Relaxed crystal structures

LuMoO4 (P-1), relaxed in r2SCAN:
{"group": "P-1", "cell": {"a": 5.265, "b": 6.119, "c": 5.047, "alpha": 90.41, "beta": 96.14, "gamma": 74.77}, "sites": [["Lu", "2i", 0.5392, 0.735, 0.1632], ["Mo", "2i", -0.0046, 0.1332, 0.297], ["O", "2i", 0.2196, 0.813, 0.4142], ["O", "2i", 0.2193, 0.0443, 0.9499], ["O", "2i", 0.248, 0.2567, 0.4231], ["O", "2i", 0.7433, 0.3895, 0.1127]]}

Lu2ZrO5 (P-1), relaxed in r2SCAN:
{"group": "P-1", "cell": {"a": 6.358, "b": 8.92, "c": 9.047, "alpha": 109.76, "beta": 118.59, "gamma": 90.54}, "sites": [["Zr", "2i", 0.1605, 0.2038, 0.6277], ["Zr", "2i", 0.536, 0.3803, 0.1659], ["Lu", "2i", 0.8244, 0.0509, 0.1019], ["Lu", "2i", 0.5301, 0.1073, 0.3748], ["Lu", "2i", 0.7933, 0.2992, 0.8808], ["Lu", "2i", 0.1871, 0.4855, 0.3682], ["O", "2i", 0.5183, 0.863, 0.8911], ["O", "2i", 0.1607, 0.9549, 0.147], ["O", "2i", 0.8668, 0.0365, 0.3538], ["O", "2i", 0.4398, 0.1359, 0.5886], ["O", "2i", 0.8603, 0.3077, 0.154], ["O", "2i", 0.4804, 0.3516, 0.3787], ["O", "2i", 0.1887, 0.4246, 0.5937], ["O", "2i", 0.7958, 0.5533, 0.8952], ["O", "2i", 0.5615, 0.6678, 0.1096], ["O", "2i", 0.1294, 0.7226, 0.3418]]}
